Relaxed structures from a DFT study of these cases:
- a Si vacancy with added 3 H near the interface of SiO2 on the polar faces of 4H-SiC
- a Si vacancy near the interface of SiO2 on the polar faces of 4H-SiC

They can include metastable forms and reference structures, such as a clean host or a free molecule. Learned potentials proposed many of the starting structures, and made any amorphous part.

A periodic cell (C91H11O63Si119, charge -1), relaxed in r2SCAN:
284
Lattice="11.0972 0 0 -0.4268 11.089 0 -0.8096 0.6209 25.9901" pbc="T T T"
C 4.059 4.631 0.495
C 4.929 1.63 0.637
C 3.169 7.62 0.618
C 10.848 0.106 0.75
C 7.959 1.036 0.724
C 1.884 2.377 0.745
C 0.97 5.296 0.716
C 6.156 6.858 0.689
C 8.274 9.022 0.69
C 2.316 10.555 0.746
C 10.012 3.046 0.771
C 7.031 3.884 0.765
C 9.181 6.061 0.803
C 0.181 8.284 0.789
C 5.302 9.811 0.77
Si 3.623 2.893 1.227
Si 2.752 5.848 1.164
Si 6.595 2.169 1.34
Si 5.737 5.124 1.287
Si 7.852 7.316 1.344
Si 4.876 8.08 1.326
Si 1.893 8.813 1.335
Si 7.031 10.316 1.264
Si 1.457 0.657 1.369
Si 0.604 3.574 1.374
Si 8.736 4.311 1.381
Si -0.227 6.579 1.424
Si 9.981 9.494 1.367
Si 4.032 11.037 1.354
Si 9.63 1.36 1.485
C 3.618 2.892 3.149
C 2.749 5.837 3.113
C 1.466 0.664 3.245
C 6.593 2.144 3.223
C 0.617 3.603 3.248
C 5.727 5.105 3.183
C 7.874 7.313 3.222
C 4.877 8.066 3.205
C 1.904 8.8 3.219
C 9.998 9.516 3.243
C 7.032 10.306 3.18
C 4.033 11.03 3.229
C 9.6 1.382 3.317
C 8.735 4.349 3.25
C -0.223 6.566 3.274
Si 3.183 1.172 3.85
Si 5.308 3.378 3.835
Si 2.339 4.118 3.813
Si 7.438 5.588 3.847
Si 4.448 6.335 3.818
Si 1.495 7.066 3.842
Si 6.589 8.565 3.833
Si 6.169 0.422 3.857
Si 0.208 1.89 3.913
Si 8.296 2.626 3.885
Si 10.444 4.838 3.884
Si 9.582 7.8 3.879
Si 3.606 9.3 3.861
Si 0.616 10.023 3.87
Si 8.724 10.745 3.892
C 6.168 0.409 5.745
C 3.182 1.167 5.746
C 5.312 3.37 5.73
C 2.341 4.117 5.718
C 7.443 5.589 5.732
C 4.454 6.336 5.716
C 1.493 7.068 5.732
C 6.589 8.558 5.727
C 0.198 1.893 5.784
C 8.295 2.625 5.762
C 10.442 4.845 5.76
C 9.588 7.804 5.755
C 3.607 9.296 5.75
C 0.618 10.028 5.758
C 8.722 10.75 5.766
Si 1.48 0.665 6.4
Si 9.576 1.389 6.387
Si 6.583 2.127 6.381
Si 3.612 2.885 6.384
Si 0.639 3.623 6.377
Si 8.726 4.355 6.372
Si 5.729 5.099 6.351
Si 2.762 5.835 6.371
Si -0.215 6.575 6.367
Si 7.87 7.323 6.354
Si 4.885 8.061 6.384
Si 1.903 8.797 6.379
Si 10.009 9.53 6.395
Si 7.014 10.27 6.4
Si 4.034 11.019 6.394
C 8.731 4.354 8.246
C 5.73 5.096 8.223
C -0.21 6.581 8.241
C 7.874 7.328 8.216
C 1.477 0.67 8.285
C 9.574 1.389 8.255
C 6.58 2.115 8.26
C 3.614 2.883 8.279
C 0.643 3.625 8.252
C 2.755 5.832 8.257
C 4.887 8.055 8.276
C 1.897 8.8 8.254
C 10.009 9.535 8.275
C 7.016 10.271 8.275
C 4.029 11.015 8.274
Si 6.991 3.847 8.84
Si 9.166 6.113 8.828
Si 7.871 0.901 8.931
Si 1.911 2.4 8.923
Si 10.039 3.103 8.853
Si 4.036 4.61 8.911
Si 1.056 5.344 8.908
Si 6.18 6.815 8.865
Si 3.171 7.563 8.89
Si 0.195 8.305 8.9
Si 8.289 9.044 8.905
Si 2.335 10.52 8.914
Si -0.665 11.266 8.909
Si 4.879 1.639 8.951
Si 5.31 9.789 8.984
C 10.057 3.102 10.713
C 6.99 3.836 10.692
C 9.185 6.116 10.678
C 6.274 6.739 10.73
C 7.9 0.924 10.84
C 1.908 2.416 10.828
C 4.041 4.624 10.82
C 1.057 5.34 10.819
C 3.062 7.549 10.762
C 0.172 8.307 10.793
C 8.289 9.047 10.799
C 5.33 9.889 10.793
C 2.324 10.53 10.802
C -0.665 11.281 10.8
C 4.865 1.671 10.878
Si 8.735 4.356 11.107
H 5.604 7.528 11.067
H 4.017 7.967 11.081
Si 1.478 0.679 11.409
Si 6.606 2.149 11.446
Si 5.78 5.082 11.394
Si -0.246 6.565 11.397
Si 7.91 7.301 11.396
Si 1.87 8.816 11.419
Si 9.996 9.552 11.396
Si 6.969 10.263 11.437
Si 9.589 1.433 11.453
Si 3.604 2.914 11.496
Si 0.606 3.627 11.454
Si 2.766 5.85 11.452
Si 4.054 10.968 11.466
H 4.98 8.281 12.592
C 8.739 4.35 12.833
C 1.478 0.688 13.272
C 5.815 5.094 13.286
C -0.277 6.542 13.304
C 7.902 7.286 13.314
C 1.886 8.808 13.309
C 10.016 9.57 13.268
C 9.59 1.465 13.437
C 6.621 2.181 13.388
C 0.57 3.636 13.415
C 2.791 5.872 13.363
C 7.024 10.284 13.359
C 4.017 10.991 13.419
C 3.583 2.934 13.465
C 4.929 8.091 13.676
Si 7.639 5.45 13.812
Si 8.356 2.885 13.884
Si 10.199 4.802 13.857
Si 1.429 7.083 13.902
Si 9.608 7.827 13.859
Si 0.617 10.056 13.889
Si 8.732 10.792 13.936
Si 6.167 0.431 13.971
Si 3.168 1.158 13.961
Si 0.229 1.885 13.998
Si 5.349 3.414 13.964
Si 2.254 4.206 14.042
Si 4.554 6.304 13.963
Si 6.691 8.552 14.057
Si 3.538 9.257 14.116
C 8.724 4.412 15.158
H 1.276 7.14 15.352
O 9.6 7.972 15.497
O 0.658 10.229 15.541
O 6.056 0.451 15.597
O 2.957 1.045 15.601
O 5.509 3.593 15.608
O 4.758 6.114 15.597
O 8.782 10.551 15.58
O 0.432 1.675 15.669
O 2.004 4.485 15.668
O 7.066 8.584 15.681
O 3.23 9.015 15.735
Si 1.535 0.555 16.224
H 8.707 4.452 16.244
Si 8.569 9.043 16.163
Si 5.174 4.867 16.544
Si 6.213 0.778 17.15
H 10.39 1.745 17.076
Si 2.402 5.12 17.11
O 2.448 6.737 17.136
Si 3.046 8.251 17.157
O 7.442 1.812 17.328
O 3.871 4.529 17.447
O 6.269 5.242 17.672
O 8.839 8.995 17.736
O 4.882 1.496 17.758
O 4.528 8.2 17.797
O 1.239 11.493 17.83
O 10.016 1.548 17.949
O 6.066 10.442 17.889
O 2.05 9.063 18.148
O 1.489 4.566 18.332
Si 8.609 2.169 18.385
O 8.73 3.79 18.536
Si 5.577 9.086 18.631
O 8.957 6.503 18.712
Si 8.411 8.017 18.943
O 6.797 8.096 19.013
Si 1.467 10.332 18.963
Si 4.548 2.225 19.168
O 2.98 2.589 19.316
Si 5.877 5.043 19.27
O 5.467 3.497 19.479
Si 8.701 5.098 19.492
Si 1.87 3.701 19.661
H 4.837 5.96 19.727
O 0.047 10.064 19.68
O 8.166 1.462 19.777
O 4.859 9.547 19.994
O 7.226 5.25 20.144
O 0.512 3.003 20.21
O 2.503 10.675 20.186
O 4.976 1.156 20.295
O 9.038 8.605 20.302
O 9.798 4.893 20.656
Si 4.06 10.76 20.677
Si 10.079 9.715 20.84
O 2.422 4.661 20.879
Si 8.658 1.186 21.285
Si -0.528 3.621 21.303
O 9.24 11.005 21.341
O 9.503 2.5 21.735
O 1.046 6.713 21.751
O -0.236 9.042 22.091
O 7.336 0.951 22.21
Si 1.646 5.262 22.175
O 4.516 10.666 22.23
O 0.403 4.234 22.504
Si 0.188 7.647 22.76
Si 5.617 11.528 23.069
O 9.959 6.801 23.197
O 2.531 5.525 23.504
O 5.215 1.574 23.832
O 1.137 7.916 24.049
O 8.834 4.456 24.087
O 4.091 3.699 24.211
O 9.767 2.029 24.308
O 5.08 5.986 24.302
O 3.933 8.176 24.26
O 6.672 8.247 24.267
O 2.385 10.112 24.324
O 8.707 10.372 24.323
O 6.162 10.655 24.3
O -0.002 11.233 24.322
O 2.617 1.578 24.356
Si 9.587 5.875 24.464
Si 3.675 5.178 24.604
Si 4.066 2.205 24.748
Si 5.319 7.509 24.814
Si 2.44 8.558 24.764
Si 7.314 9.668 24.83
Si 1.497 11.314 24.897
Si 9.631 11.622 24.88
Si 8.799 3.119 25.037
O 7.446 2.137 25.313
O -0.095 5.663 25.273
O 8.541 6.758 25.342
H 0.992 3.011 25.64
H 6.254 4.492 25.661
H -0.647 8.858 25.684
H 4.46 10.443 25.668

A periodic cell (C91H11O63Si119, charge -1), relaxed in r2SCAN:
284
Lattice="11.0972 0 0 -0.4268 11.089 0 -0.8096 0.6209 25.9901" pbc="T T T"
C 4.061 4.634 0.494
C 4.931 1.633 0.636
C 3.171 7.624 0.618
C 10.85 0.11 0.749
C 7.961 1.039 0.723
C 1.885 2.381 0.745
C 0.972 5.299 0.717
C 6.158 6.861 0.688
C 8.276 9.025 0.689
C 2.317 10.558 0.746
C 10.014 3.05 0.771
C 7.033 3.888 0.764
C 9.183 6.065 0.803
C 0.183 8.287 0.789
C 5.303 9.814 0.77
Si 3.624 2.897 1.226
Si 2.754 5.852 1.165
Si 6.596 2.174 1.337
Si 5.739 5.128 1.287
Si 7.854 7.319 1.344
Si 4.878 8.084 1.326
Si 1.895 8.816 1.336
Si 7.033 10.319 1.262
Si 1.458 0.66 1.369
Si 0.606 3.577 1.375
Si 8.738 4.315 1.381
Si -0.225 6.583 1.426
Si 9.984 9.497 1.367
Si 4.033 11.04 1.353
Si 9.633 1.363 1.484
C 3.62 2.897 3.147
C 2.752 5.842 3.114
C 1.468 0.667 3.245
C 6.596 2.149 3.22
C 0.619 3.608 3.249
C 5.729 5.109 3.183
C 7.877 7.317 3.222
C 4.88 8.07 3.204
C 1.906 8.804 3.22
C 10.001 9.519 3.244
C 7.035 10.31 3.178
C 4.035 11.034 3.228
C 9.603 1.387 3.316
C 8.737 4.354 3.25
C -0.22 6.57 3.276
Si 3.183 1.177 3.847
Si 5.31 3.383 3.833
Si 2.341 4.124 3.815
Si 7.44 5.592 3.847
Si 4.45 6.34 3.82
Si 1.498 7.071 3.847
Si 6.592 8.569 3.831
Si 6.172 0.427 3.852
Si 0.211 1.894 3.913
Si 8.299 2.631 3.883
Si 10.447 4.843 3.886
Si 9.585 7.803 3.881
Si 3.608 9.304 3.861
Si 0.619 10.025 3.873
Si 8.729 10.749 3.889
C 6.171 0.415 5.739
C 3.182 1.173 5.743
C 5.313 3.374 5.727
C 2.344 4.124 5.719
C 7.445 5.593 5.732
C 4.457 6.342 5.718
C 1.497 7.073 5.737
C 6.593 8.563 5.724
C 3.611 9.302 5.75
C 0.201 1.898 5.784
C 8.298 2.63 5.76
C 10.445 4.85 5.762
C 9.591 7.807 5.757
C 0.622 10.03 5.761
C 8.729 10.755 5.764
Si 1.481 0.668 6.4
Si 9.58 1.394 6.384
Si 6.586 2.134 6.373
Si 3.611 2.892 6.381
Si 0.642 3.629 6.381
Si 8.73 4.361 6.372
Si 5.731 5.104 6.35
Si 2.766 5.842 6.384
Si -0.21 6.579 6.375
Si 7.872 7.327 6.354
Si 4.887 8.065 6.383
Si 1.91 8.799 6.392
Si 10.014 9.531 6.398
Si 7.02 10.277 6.386
Si 4.034 11.028 6.38
C 8.734 4.359 8.246
C 5.731 5.099 8.22
C -0.204 6.585 8.247
C 7.875 7.33 8.22
C 1.478 0.673 8.285
C 9.578 1.393 8.253
C 6.582 2.123 8.253
C 3.613 2.888 8.276
C 0.645 3.631 8.255
C 2.766 5.839 8.263
C 4.893 8.064 8.275
C 1.909 8.805 8.264
C 10.011 9.535 8.279
C 7.022 10.283 8.266
C 4.03 11.03 8.262
Si 6.994 3.854 8.837
Si 9.171 6.118 8.832
Si 7.876 0.914 8.915
Si 4.878 1.655 8.935
Si 1.909 2.403 8.924
Si 10.042 3.108 8.853
Si 4.034 4.616 8.914
Si 1.066 5.351 8.923
Si 6.179 6.816 8.865
Si 0.209 8.306 8.915
Si 8.293 9.044 8.902
Si 5.31 9.801 8.899
Si 2.333 10.52 8.914
Si -0.664 11.266 8.908
Si 3.179 7.565 8.97
C 10.046 3.091 10.714
C 6.993 3.824 10.689
C 9.171 6.12 10.682
C 6.256 6.726 10.73
C 7.881 0.914 10.829
C 1.902 2.409 10.829
C 4.038 4.617 10.82
C 1.047 5.323 10.829
C 3.085 7.543 10.776
C 0.173 8.312 10.804
C 8.281 9.044 10.8
C 5.321 9.91 10.775
C 2.32 10.527 10.803
C -0.674 11.276 10.799
C 4.869 1.671 10.867
Si 8.733 4.355 11.107
H 5.419 7.338 11.062
H 4.948 8.925 11.062
Si 1.47 0.672 11.409
Si 6.604 2.152 11.447
Si 5.776 5.061 11.39
Si 2.778 5.899 11.437
Si -0.244 6.564 11.397
Si 7.887 7.298 11.402
Si 1.929 8.768 11.411
Si 10.002 9.542 11.399
Si 9.583 1.426 11.452
Si 3.593 2.92 11.492
Si 0.599 3.623 11.456
Si 7.014 10.274 11.452
Si 4.003 11.023 11.477
H 4.88 8.142 12.594
C 8.733 4.345 12.834
C 1.47 0.68 13.272
C 5.807 5.086 13.286
C -0.285 6.537 13.308
C 7.893 7.28 13.316
C 1.879 8.8 13.313
C 10.007 9.564 13.271
C 9.58 1.456 13.436
C 6.616 2.174 13.385
C 0.56 3.627 13.418
C 2.782 5.863 13.369
C 7.016 10.276 13.355
C 4.009 10.985 13.413
C 3.576 2.926 13.462
C 4.915 8.073 13.688
Si 7.63 5.442 13.813
Si 8.351 2.881 13.886
Si 10.193 4.798 13.856
Si 1.425 7.075 13.905
Si 9.601 7.82 13.86
Si 0.613 10.043 13.886
Si 8.729 10.784 13.94
Si 6.159 0.428 13.971
Si 3.156 1.155 13.963
Si 0.221 1.878 13.999
Si 5.341 3.408 13.963
Si 2.244 4.204 14.039
Si 4.535 6.286 13.976
Si 6.678 8.537 14.051
Si 3.522 9.24 14.118
C 8.716 4.405 15.158
H 1.261 7.133 15.356
O 9.583 7.966 15.498
O 0.649 10.219 15.54
O 6.049 0.44 15.595
O 2.95 1.036 15.601
O 5.504 3.574 15.608
O 4.757 6.093 15.607
O 8.765 10.545 15.582
O 0.423 1.664 15.669
O 1.999 4.468 15.671
O 7.048 8.582 15.676
O 3.231 9.017 15.742
Si 1.527 0.544 16.224
H 8.697 4.443 16.244
Si 8.551 9.036 16.163
Si 5.17 4.845 16.55
H 10.389 1.74 17.077
Si 2.398 5.108 17.109
O 2.449 6.725 17.134
Si 6.207 0.769 17.15
Si 3.041 8.24 17.159
O 7.439 1.8 17.326
O 3.865 4.509 17.451
O 6.266 5.22 17.677
O 8.822 8.989 17.735
O 4.878 1.492 17.756
O 4.522 8.188 17.802
O 1.236 11.482 17.829
O 10.013 1.542 17.948
O 6.054 10.433 17.89
O 2.043 9.05 18.15
O 1.485 4.559 18.335
Si 8.605 2.162 18.384
O 8.725 3.783 18.535
Si 5.57 9.076 18.635
O 8.949 6.496 18.712
Si 8.403 8.009 18.945
O 6.789 8.087 19.018
Si 1.462 10.321 18.963
Si 4.542 2.216 19.17
O 2.973 2.578 19.319
Si 5.872 5.031 19.275
O 5.459 3.487 19.491
Si 8.697 5.09 19.491
Si 1.866 3.693 19.663
H 4.834 5.951 19.729
O 0.04 10.057 19.676
O 8.161 1.455 19.776
O 4.852 9.536 19.999
O 7.223 5.239 20.148
O 0.508 2.996 20.213
O 2.497 10.663 20.188
O 4.97 1.143 20.292
O 9.033 8.599 20.302
O 9.796 4.887 20.654
Si 4.053 10.75 20.679
Si 10.074 9.709 20.838
O 2.419 4.653 20.88
Si 8.653 1.181 21.283
Si -0.532 3.616 21.304
O 9.235 11 21.34
O 9.498 2.496 21.735
O 1.047 6.71 21.751
O -0.236 9.039 22.088
O 7.331 0.946 22.207
Si 1.643 5.257 22.176
O 4.511 10.662 22.233
O 0.399 4.232 22.504
Si 0.19 7.646 22.759
Si 5.613 11.525 23.068
O 9.961 6.802 23.197
O 2.529 5.521 23.504
O 5.213 1.573 23.831
O 1.141 7.918 24.046
O 8.835 4.46 24.087
O 4.097 3.702 24.211
O 9.769 2.033 24.308
O 5.079 5.99 24.3
O 3.935 8.181 24.259
O 6.675 8.248 24.266
O 2.386 10.115 24.324
O 8.707 10.377 24.322
O 6.161 10.655 24.301
O -0.002 11.235 24.321
O 2.616 1.583 24.356
Si 9.589 5.878 24.465
Si 3.676 5.179 24.603
Si 4.067 2.208 24.747
Si 5.321 7.513 24.814
Si 2.442 8.561 24.763
Si 7.316 9.671 24.83
Si 1.497 11.317 24.897
Si 9.633 11.625 24.879
Si 8.8 3.122 25.037
O 7.447 2.141 25.311
O -0.093 5.667 25.274
O 8.544 6.762 25.343
H 0.993 3.014 25.64
H 6.256 4.498 25.66
H -0.644 8.861 25.684
H 4.461 10.446 25.668

A periodic cell (C91H11O63Si119, net moment 1 μB), relaxed in r2SCAN:
284
Lattice="11.0972 0 0 -0.4268 11.089 0 -0.8096 0.6209 25.9901" pbc="T T T"
C 4.06 4.633 0.494
C 4.929 1.632 0.636
C 3.17 7.622 0.617
C 10.849 0.108 0.748
C 7.959 1.038 0.722
C 1.884 2.379 0.744
C 0.971 5.298 0.714
C 6.157 6.86 0.688
C 8.275 9.023 0.689
C 2.316 10.557 0.744
C 10.012 3.048 0.77
C 7.031 3.886 0.764
C 9.182 6.063 0.802
C 0.182 8.285 0.788
C 5.302 9.813 0.77
Si 3.623 2.896 1.221
Si 2.753 5.85 1.158
Si 6.594 2.171 1.334
Si 5.737 5.127 1.282
Si 7.853 7.317 1.339
Si 4.877 8.082 1.321
Si 1.894 8.815 1.329
Si 7.032 10.317 1.256
Si 4.031 11.039 1.349
Si 1.457 0.658 1.363
Si 0.604 3.575 1.369
Si 8.736 4.313 1.376
Si -0.226 6.581 1.42
Si 9.982 9.496 1.361
Si 9.631 1.361 1.48
C 3.618 2.895 3.148
C 2.75 5.839 3.113
C 1.467 0.666 3.244
C 6.594 2.147 3.221
C 0.617 3.605 3.248
C 8.735 4.351 3.249
C 5.728 5.107 3.183
C 7.875 7.315 3.222
C 4.878 8.068 3.204
C 1.904 8.802 3.218
C 9.999 9.518 3.242
C 7.033 10.307 3.178
C 4.033 11.032 3.228
C 9.601 1.385 3.315
C -0.222 6.568 3.273
Si 6.17 0.425 3.847
Si 3.182 1.176 3.842
Si 5.309 3.381 3.828
Si 2.339 4.121 3.807
Si 7.438 5.59 3.841
Si 4.448 6.338 3.812
Si 1.496 7.068 3.837
Si 6.59 8.567 3.825
Si 0.209 1.892 3.907
Si 8.297 2.628 3.878
Si 10.444 4.84 3.879
Si 9.583 7.801 3.873
Si 3.606 9.302 3.853
Si 0.617 10.025 3.864
Si 8.726 10.748 3.883
C 6.169 0.412 5.741
C 3.181 1.171 5.744
C 5.312 3.373 5.729
C 2.342 4.12 5.719
C 7.444 5.591 5.733
C 4.455 6.339 5.719
C 1.493 7.07 5.733
C 6.59 8.56 5.726
C 3.607 9.299 5.749
C 0.199 1.895 5.783
C 8.296 2.628 5.761
C 10.442 4.847 5.759
C 9.589 7.806 5.754
C 0.618 10.03 5.758
C 8.725 10.753 5.764
Si 5.731 5.102 6.346
Si 7.872 7.324 6.347
Si 1.48 0.667 6.393
Si 9.578 1.393 6.378
Si 6.585 2.132 6.37
Si 3.612 2.889 6.375
Si 0.639 3.626 6.372
Si 8.728 4.358 6.366
Si 2.761 5.837 6.366
Si -0.215 6.576 6.362
Si 4.885 8.063 6.368
Si 1.902 8.799 6.372
Si 10.01 9.53 6.388
Si 7.018 10.274 6.38
Si 4.033 11.025 6.374
C 8.732 4.355 8.246
C 5.73 5.1 8.224
C -0.209 6.581 8.241
C 7.875 7.33 8.217
C 1.478 0.671 8.285
C 9.576 1.391 8.253
C 6.581 2.12 8.257
C 3.614 2.886 8.278
C 0.643 3.626 8.252
C 2.756 5.835 8.259
C 4.887 8.055 8.282
C 1.897 8.802 8.256
C 10.009 9.537 8.275
C 7.021 10.277 8.268
C 4.027 11.022 8.267
Si 10.039 3.105 8.849
Si 6.994 3.851 8.836
Si 9.168 6.113 8.826
Si 7.875 0.911 8.915
Si 4.88 1.649 8.935
Si 1.91 2.402 8.919
Si 4.037 4.611 8.908
Si 1.054 5.344 8.905
Si 6.187 6.813 8.861
Si 3.164 7.563 8.887
Si 0.194 8.304 8.896
Si 8.294 9.043 8.898
Si 5.311 9.794 8.899
Si 2.329 10.521 8.908
Si -0.665 11.267 8.905
C 10.053 3.096 10.713
C 6.99 3.835 10.691
C 9.184 6.114 10.679
C 6.276 6.746 10.731
C 7.889 0.922 10.833
C 1.907 2.414 10.829
C 4.043 4.618 10.821
C 1.055 5.338 10.819
C 3.062 7.552 10.765
C 0.172 8.303 10.793
C 8.293 9.041 10.8
C 5.354 9.994 10.754
C 2.316 10.525 10.803
C -0.669 11.277 10.799
C 4.873 1.659 10.871
Si 8.735 4.354 11.11
H 5.582 7.496 11.092
H 4.023 7.92 11.111
Si 1.468 0.682 11.414
Si 5.779 5.078 11.399
Si -0.247 6.561 11.401
Si 7.917 7.293 11.405
Si 1.861 8.812 11.429
Si 10.005 9.549 11.401
Si 9.593 1.431 11.458
Si 6.608 2.156 11.455
Si 3.597 2.912 11.502
Si 0.603 3.625 11.458
Si 2.761 5.841 11.458
Si 7.039 10.273 11.47
Si 3.994 11.004 11.504
H 4.973 8.244 12.596
C 8.738 4.347 12.835
C 1.476 0.687 13.273
C 5.815 5.094 13.287
C -0.279 6.54 13.307
C 7.904 7.283 13.318
C 1.884 8.806 13.313
C 10.017 9.567 13.272
C 9.588 1.462 13.439
C 6.62 2.18 13.389
C 0.568 3.634 13.415
C 2.791 5.871 13.365
C 7.027 10.28 13.364
C 4.012 10.988 13.425
C 3.582 2.931 13.466
C 4.93 8.093 13.681
Si 7.64 5.446 13.819
Si 8.357 2.885 13.892
Si 10.198 4.799 13.861
Si 1.427 7.079 13.91
Si 9.61 7.824 13.868
Si 0.615 10.056 13.898
Si 6.167 0.435 13.982
Si 3.159 1.162 13.974
Si 0.228 1.885 14.006
Si 5.348 3.416 13.972
Si 2.249 4.206 14.05
Si 4.552 6.297 13.973
Si 8.741 10.79 13.95
Si 6.697 8.544 14.069
Si 3.529 9.251 14.132
C 8.724 4.41 15.162
H 1.275 7.137 15.359
O 9.599 7.971 15.502
O 0.656 10.229 15.544
O 6.051 0.443 15.599
O 2.954 1.042 15.607
O 5.51 3.596 15.609
O 4.765 6.116 15.6
O 8.781 10.547 15.587
O 0.433 1.676 15.669
O 1.998 4.487 15.668
O 7.066 8.582 15.685
O 3.229 9.009 15.739
Si 1.53 0.554 16.239
H 8.706 4.448 16.249
Si 8.569 9.039 16.178
Si 5.175 4.868 16.555
H 10.397 1.768 17.094
Si 2.396 5.117 17.118
O 2.444 6.734 17.132
Si 6.215 0.771 17.159
Si 3.044 8.246 17.172
O 7.449 1.801 17.32
O 3.866 4.525 17.442
O 6.268 5.243 17.678
O 8.838 8.991 17.746
O 4.885 1.492 17.758
O 4.53 8.194 17.798
O 1.237 11.492 17.837
O 6.067 10.431 17.885
O 10.017 1.543 17.956
O 2.047 9.065 18.15
O 1.484 4.559 18.334
Si 8.608 2.166 18.39
O 8.726 3.788 18.528
Si 5.577 9.079 18.639
O 8.956 6.499 18.71
Si 8.41 8.009 18.956
O 6.796 8.089 19.017
Si 1.462 10.329 18.976
Si 4.549 2.221 19.172
O 2.981 2.586 19.311
Si 5.88 5.04 19.28
O 5.468 3.493 19.476
Si 8.705 5.092 19.492
Si 1.87 3.694 19.666
H 4.839 5.956 19.735
O 0.04 10.061 19.68
O 8.158 1.459 19.778
O 4.851 9.544 19.994
O 7.232 5.244 20.149
O 0.515 2.992 20.214
O 2.499 10.672 20.195
O 4.975 1.15 20.296
O 9.037 8.598 20.311
O 9.807 4.887 20.648
Si 4.057 10.757 20.683
Si 10.076 9.713 20.847
O 2.422 4.659 20.878
Si 8.654 1.185 21.286
Si -0.526 3.615 21.305
O 9.235 11.003 21.341
O 9.5 2.499 21.734
O 1.047 6.713 21.75
O -0.232 9.044 22.094
O 7.334 0.95 22.212
Si 1.645 5.262 22.174
O 4.517 10.661 22.234
O 0.404 4.233 22.504
Si 0.19 7.647 22.759
Si 5.616 11.526 23.071
O 9.96 6.802 23.196
O 2.531 5.526 23.503
O 5.214 1.572 23.834
O 8.831 4.46 24.087
O 1.138 7.915 24.051
O 4.095 3.701 24.211
O 9.766 2.031 24.306
O 5.082 5.987 24.302
O 3.935 8.178 24.259
O 6.676 8.246 24.266
O 2.387 10.114 24.323
O 8.708 10.372 24.322
O 6.162 10.656 24.305
O -0.002 11.233 24.32
O 2.614 1.583 24.356
Si 9.588 5.877 24.461
Si 3.677 5.179 24.599
Si 4.065 2.207 24.744
Si 5.321 7.511 24.81
Si 2.442 8.559 24.759
Si 7.316 9.668 24.827
Si 1.497 11.316 24.892
Si 9.632 11.623 24.875
Si 8.798 3.121 25.033
O 7.445 2.139 25.313
O -0.095 5.662 25.274
O 8.544 6.762 25.343
H 0.993 3.013 25.639
H 6.253 4.496 25.659
H -0.646 8.86 25.683
H 4.459 10.444 25.667
